Relaxed point defects in Lu2ReAl3 (P63/mmc)

Each is one defect in a periodic cell, named by the atoms that it adds and removes. Nearby atoms may have rearranged, and its site needn't be the most stable one. Unless it was free, the lattice is the bulk crystal's, which may come from another functional.

One interstitial He atom (Al6HeLu4Re2), relaxed in r2SCAN with the lattice free:
13
Lattice="2.726 -4.7216 0 -0.0018 -9.4443 0 0 0 -8.8982" pbc="T T T"
Lu 0.051 -6.229 -8.516
Al 1.361 -8.621 -6.721
Al 1.469 -3.899 -6.721
Al 0.052 -1.445 -6.721
Lu 0.051 -6.229 -4.927
Re 0.051 -9.377 -4.486
Lu 0.052 -3.081 -4.266
Al 1.38 -10.14 -2.272
Al 0.055 -7.846 -2.272
Al 1.455 -5.419 -2.272
He 0.066 -3.073 -2.272
Lu 0.052 -3.081 -0.278
Re 0.052 -9.377 -0.059
